Relaxed structures: I213 Hg3S2Cl2(100) on R-3m TlBiTe2(10-14)

1 cell of Hg3S2Cl2(100) on 2 of TlBiTe2(10-14), with [010] along [1-210]; the film is strained by +4.7% and +1.0% in the plane and −4.2% along its normal. The learned potential PET-MAD placed the film on the substrate, for up to three pairs of terminations. DFT then relaxed up to 6 Å on each side of the interface, with the rest of the substrate held and the rest of the film rigid, and the same atoms of each slab alone.

The interface (14 Bi, 20 Cl, 30 Hg, 20 S, 28 Te and 14 Tl atoms), relaxed in r2SCAN+rVV10:
126
Lattice="9.063 0 0 0 9.3948 0 0 0 56" pbc="T T F"
Tl 4.528 5.733 6.991
Tl 9.06 5.733 6.991
Te 2.26 8.278 7.008
Te 6.792 8.278 7.008
Te 2.261 3.242 7.213
Te 6.793 3.242 7.213
Bi 4.526 0.942 7.319
Bi 9.057 0.942 7.319
Te 4.528 1.076 10.269
Te 9.06 1.076 10.269
Bi 2.262 3.339 10.259
Bi 6.793 3.339 10.259
Tl 2.265 7.952 10.298
Tl 6.796 7.952 10.298
Te 4.529 5.478 10.408
Te 9.06 5.478 10.408
Te 2.266 3.151 13.506
Te 6.797 3.151 13.506
Tl 0 0.652 13.607
Tl 4.532 0.652 13.607
Bi 0 5.349 13.607
Bi 4.532 5.349 13.607
Te 2.266 7.547 13.708
Te 6.797 7.547 13.708
Te 0 5.337 16.765
Te 4.532 5.337 16.765
Tl 2.266 2.838 16.866
Tl 6.797 2.838 16.866
Bi 2.266 7.535 16.866
Bi 6.797 7.535 16.866
Te 0 0.338 16.967
Te 4.532 0.338 16.967
Te 2.266 7.523 20.024
Te 6.797 7.523 20.024
Bi 0 0.326 20.125
Bi 4.532 0.326 20.125
Tl 0 5.023 20.125
Tl 4.532 5.023 20.125
Te 2.266 2.524 20.227
Te 6.797 2.524 20.227
Te 9.061 0.248 23.219
Te 4.542 0.26 23.224
Bi 6.82 2.408 23.232
Tl 6.787 7.161 23.313
Bi 2.266 2.453 23.457
Te 4.545 4.614 23.503
Te 9.055 4.634 23.498
Tl 2.283 7.099 23.615
Te 6.801 2.32 26.627
Te 2.233 2.385 26.558
Bi 0.093 4.623 26.642
Bi 4.425 4.551 26.641
Te 6.75 6.765 26.683
Tl 0.054 9.185 26.651
Tl 4.453 9.256 26.659
Te 2.271 6.704 26.917
Hg 7.081 2.22 29.29
Hg 6.525 6.817 29.335
Cl 4.649 4.453 29.383
Cl 8.966 4.483 29.388
Cl 8.854 9.209 29.53
Cl 4.753 9.26 29.535
Hg 2.277 9.187 31.099
S 2.113 2.193 31.3
S 2.44 6.786 31.294
Hg 4.488 2.496 31.604
Hg 0.064 6.488 31.598
S 6.88 2.226 31.729
S 6.74 6.787 31.758
Hg 6.819 9.208 31.986
Cl 0.165 9.107 33.631
Cl 4.391 9.274 33.628
Hg 1.756 2.151 33.691
Cl 4.356 4.411 33.734
Cl 0.196 4.58 33.726
Hg 2.792 6.834 33.69
Hg 6.813 4.492 35.325
S 6.968 2.089 35.582
S 6.646 6.892 35.582
Hg 4.568 1.687 35.806
Hg 9.043 7.293 35.812
S 2.174 2.073 36.058
S 2.376 6.918 36.06
Hg 2.281 4.496 36.311
Cl 4.686 4.396 37.914
Cl 8.93 4.589 37.915
Hg 7.311 2.148 37.975
Hg 6.296 6.835 37.974
Cl 8.899 9.091 38.023
Cl 4.714 9.281 38.018
Hg 2.281 9.189 39.621
S 2.115 2.195 39.878
S 2.437 6.786 39.879
Hg 4.512 2.596 40.108
Hg 0.036 6.385 40.102
S 6.908 2.221 40.356
S 6.706 6.77 40.355
Hg 6.812 9.193 40.607
Cl 0.154 9.094 42.21
Cl 4.399 9.287 42.211
Hg 1.765 2.138 42.271
Cl 4.368 4.393 42.319
Cl 0.182 4.584 42.315
Hg 2.78 6.846 42.271
Hg 6.813 4.492 43.918
S 6.968 2.089 44.175
S 6.646 6.892 44.174
Hg 4.568 1.687 44.398
Hg 9.043 7.293 44.404
S 2.174 2.073 44.651
S 2.376 6.918 44.653
Hg 2.279 4.496 44.92
Hg 7.36 2.268 46.551
Cl 4.725 4.394 46.558
Cl 8.882 4.595 46.558
Hg 6.255 6.71 46.552
Cl 8.792 9.118 46.658
Cl 4.813 9.252 46.658
Hg 2.273 9.185 48.599
S 2.144 2.138 48.678
Hg 4.46 2.369 48.667
Hg 0.081 6.606 48.678
S 2.397 6.837 48.699
Hg 6.803 9.191 48.842
S 6.871 2.189 48.955
S 6.734 6.795 48.958

The strained slab of I213 Hg3S2Cl2(100) alone (20 Cl, 30 Hg and 20 S atoms), relaxed in r2SCAN+rVV10:
70
Lattice="9.063 0 0 0 9.3948 0 0 0 33.6" pbc="T T F"
Cl 0.099 4.538 6.844
Cl 5.072 4.205 7.064
Cl 4.707 8.834 7.137
Cl 8.775 0.228 7.448
Hg 5.179 6.527 7.604
Hg 8.101 2.884 8.115
Hg 2.112 9.233 8.754
S 2.36 6.829 9.04
S 2.2 2.249 9.074
Hg 9.046 6.392 9.205
Hg 4.557 2.497 9.426
S 6.747 6.698 9.715
Hg 6.889 9.077 9.779
S 6.847 2.087 9.975
Cl 0.272 9.106 11.427
Cl 4.316 9.264 11.428
Hg 1.787 2.152 11.474
Cl 0.192 4.527 11.457
Cl 4.34 4.471 11.502
Hg 2.748 6.896 11.459
Hg 6.812 4.493 13.123
S 6.968 2.091 13.38
S 6.646 6.894 13.38
Hg 4.567 1.689 13.603
Hg 9.043 7.295 13.609
S 2.174 2.074 13.856
S 2.376 6.92 13.858
Hg 2.28 4.497 14.109
Cl 4.686 4.398 15.711
Cl 8.93 4.591 15.712
Hg 7.311 2.15 15.773
Hg 6.296 6.837 15.772
Cl 8.899 9.092 15.82
Cl 4.714 9.283 15.816
Hg 2.281 9.191 17.419
S 2.115 2.196 17.676
S 2.437 6.788 17.676
Hg 4.512 2.597 17.906
Hg 0.036 6.386 17.899
S 6.907 2.223 18.154
S 6.706 6.772 18.152
Hg 6.812 9.195 18.405
Cl 0.154 9.095 20.008
Cl 4.399 9.288 20.009
Hg 1.765 2.14 20.069
Cl 4.368 4.395 20.117
Cl 0.182 4.585 20.112
Hg 2.78 6.847 20.069
Hg 6.812 4.493 21.715
S 6.968 2.091 21.973
S 6.646 6.894 21.972
Hg 4.567 1.689 22.196
Hg 9.043 7.295 22.202
S 2.174 2.074 22.449
S 2.376 6.92 22.45
Hg 2.279 4.497 22.718
Hg 7.36 2.269 24.349
Hg 6.254 6.712 24.35
Cl 4.725 4.396 24.355
Cl 8.882 4.596 24.356
Cl 8.791 9.119 24.456
Cl 4.812 9.254 24.456
Hg 2.273 9.187 26.397
S 2.144 2.14 26.476
Hg 4.46 2.371 26.465
Hg 0.081 6.608 26.476
S 2.397 6.839 26.497
Hg 6.803 9.193 26.64
S 6.871 2.191 26.753
S 6.734 6.797 26.756

The interface (14 Bi, 20 Cl, 30 Hg, 20 S, 28 Te and 14 Tl atoms), relaxed in r2SCAN+rVV10:
126
Lattice="9.063 0 0 0 9.3948 0 0 0 56" pbc="T T F"
Tl 4.528 5.733 6.836
Tl 9.06 5.733 6.836
Te 2.26 8.278 6.853
Te 6.792 8.278 6.853
Te 2.261 3.242 7.058
Te 6.793 3.242 7.058
Bi 4.526 0.942 7.163
Bi 9.057 0.942 7.163
Te 4.528 1.076 10.113
Te 9.06 1.076 10.113
Bi 2.262 3.339 10.104
Bi 6.793 3.339 10.104
Tl 2.265 7.952 10.143
Tl 6.796 7.952 10.143
Te 4.529 5.478 10.253
Te 9.06 5.478 10.253
Te 2.266 3.151 13.35
Te 6.797 3.151 13.35
Tl 0 0.652 13.451
Tl 4.532 0.652 13.451
Bi 0 5.349 13.451
Bi 4.532 5.349 13.451
Te 2.266 7.547 13.552
Te 6.797 7.547 13.552
Te 0 5.337 16.609
Te 4.532 5.337 16.609
Tl 2.266 2.838 16.711
Tl 6.797 2.838 16.711
Bi 2.266 7.535 16.711
Bi 6.797 7.535 16.711
Te 0 0.338 16.812
Te 4.532 0.338 16.812
Te 2.266 7.523 19.869
Te 6.797 7.523 19.869
Bi 0 0.326 19.97
Bi 4.532 0.326 19.97
Tl 0 5.023 19.97
Tl 4.532 5.023 19.97
Te 2.266 2.524 20.071
Te 6.797 2.524 20.071
Te 4.503 0.243 23.07
Te 9.045 0.229 23.121
Bi 2.177 2.406 23.271
Bi 6.831 2.377 23.257
Te 4.512 4.609 23.263
Tl 2.241 7.108 23.333
Te 9.027 4.619 23.369
Tl 6.77 7.127 23.381
Bi 4.519 4.533 26.206
Tl 4.448 9.313 26.266
Te 2.211 2.407 26.41
Te 6.775 2.378 26.395
Bi 8.944 4.587 26.522
Te 2.284 6.75 26.685
Te 6.691 6.762 26.72
Tl 0.022 9.23 26.664
Hg 4.268 6.847 29.005
S 4.526 4.394 29.396
S 8.844 4.435 29.433
S 4.298 9.297 29.414
Hg 2.132 4.09 29.622
Hg 6.694 0.042 29.701
Hg 8.946 6.815 29.732
S 9.037 9.192 29.732
Cl 2.353 6.683 31.558
Cl 6.47 6.903 31.613
Cl 6.477 2.059 31.79
Cl 2.284 2.237 31.755
Hg 4.981 4.507 31.778
Hg 3.846 9.176 31.779
Hg 8.912 2.115 33.387
S 8.767 4.524 33.647
S 0.01 9.105 33.65
Hg 2.092 4.92 33.881
Hg 6.679 8.709 33.875
S 4.488 4.545 34.13
S 4.286 9.094 34.128
Hg 4.392 2.122 34.38
Cl 6.798 2.023 35.983
Cl 1.979 2.216 35.984
Hg 8.408 4.462 36.044
Hg 0.36 9.17 36.044
Cl 1.948 6.718 36.092
Cl 6.826 6.908 36.088
Hg 4.393 6.816 37.691
S 4.549 4.413 37.948
S 4.227 9.216 37.948
Hg 6.624 0.223 38.177
Hg 2.148 4.011 38.171
S 8.818 4.397 38.424
S 9.02 9.243 38.426
Hg 8.924 6.82 38.677
Hg 4.892 4.473 40.34
Cl 2.266 6.721 40.279
Cl 6.511 6.913 40.28
Hg 3.877 9.16 40.34
Cl 6.48 2.02 40.388
Cl 2.294 2.211 40.384
Hg 8.924 2.119 41.987
S 8.758 4.519 42.244
S 0.017 9.11 42.244
Hg 2.092 4.92 42.474
Hg 6.679 8.709 42.468
S 4.488 4.545 42.722
S 4.286 9.094 42.72
Hg 4.392 2.122 42.973
Cl 6.798 2.023 44.575
Cl 1.979 2.216 44.577
Hg 8.432 4.451 44.64
Hg 0.337 9.175 44.64
Cl 1.842 6.734 44.671
Cl 6.933 6.895 44.667
S 4.485 4.434 46.231
Hg 4.386 6.82 46.198
S 4.295 9.205 46.228
Hg 6.583 0.189 46.797
Hg 2.194 4.046 46.788
S 8.868 4.399 47.039
S 8.975 9.232 47.04
Hg 8.922 6.816 47.3
Hg 2.874 0.176 48.274
Hg 5.902 4.065 48.273
Cl 6.455 6.428 48.845
Cl 2.324 7.206 48.841
Cl 6.411 1.888 49.127
Cl 2.369 2.352 49.125

The strained slab of I213 Hg3S2Cl2(100) alone (20 Cl, 30 Hg and 20 S atoms), relaxed in r2SCAN+rVV10:
70
Lattice="9.063 0 0 0 9.3948 0 0 0 33.6" pbc="T T F"
S 4.436 4.432 6.914
S 4.297 9.208 6.913
Hg 4.366 6.82 7.019
Hg 2.03 4.277 7.2
S 8.777 4.469 7.23
S 9.018 9.177 7.247
Hg 6.702 9.365 7.207
Hg 8.898 6.823 7.345
Cl 2.368 6.777 9.231
Cl 6.362 6.862 9.233
Cl 6.42 2.033 9.332
Cl 2.308 2.215 9.329
Hg 4.895 4.346 9.322
Hg 3.829 9.296 9.32
Hg 8.896 2.121 10.944
S 8.743 4.523 11.21
S 9.047 9.113 11.211
Hg 2.069 4.925 11.444
Hg 6.656 8.713 11.438
S 4.465 4.55 11.693
S 4.263 9.099 11.691
Hg 4.369 2.127 11.944
Cl 6.774 2.028 13.546
Cl 1.956 2.221 13.547
Hg 8.385 4.467 13.607
Hg 0.337 9.175 13.608
Cl 1.925 6.722 13.655
Cl 6.802 6.913 13.651
Hg 4.369 6.82 15.254
S 4.525 4.418 15.511
S 4.203 9.221 15.511
Hg 6.6 0.227 15.741
Hg 2.124 4.016 15.735
S 8.794 4.402 15.988
S 8.996 9.247 15.989
Hg 8.9 6.824 16.24
Cl 2.243 6.725 17.843
Cl 6.487 6.918 17.844
Cl 2.271 2.215 17.947
Hg 4.868 4.477 17.904
Hg 3.853 9.164 17.904
Cl 6.456 2.025 17.952
Hg 8.901 2.123 19.551
S 8.735 4.524 19.807
S 9.057 9.115 19.808
Hg 2.069 4.925 20.037
Hg 6.656 8.713 20.031
S 4.465 4.55 20.286
S 4.263 9.099 20.284
Hg 4.369 2.127 20.536
Cl 6.774 2.028 22.139
Cl 1.956 2.221 22.14
Hg 8.408 4.456 22.203
Cl 1.819 6.739 22.234
Cl 6.91 6.9 22.23
Hg 0.314 9.18 22.203
S 4.462 4.439 23.794
Hg 4.363 6.825 23.762
S 4.271 9.21 23.791
Hg 6.559 0.193 24.361
Hg 2.171 4.051 24.352
S 8.844 4.404 24.602
S 8.951 9.236 24.604
Hg 8.898 6.82 24.863
Hg 2.85 0.181 25.837
Hg 5.879 4.07 25.837
Cl 6.431 6.432 26.409
Cl 2.3 7.21 26.405
Cl 6.388 1.892 26.69
Cl 2.345 2.356 26.689
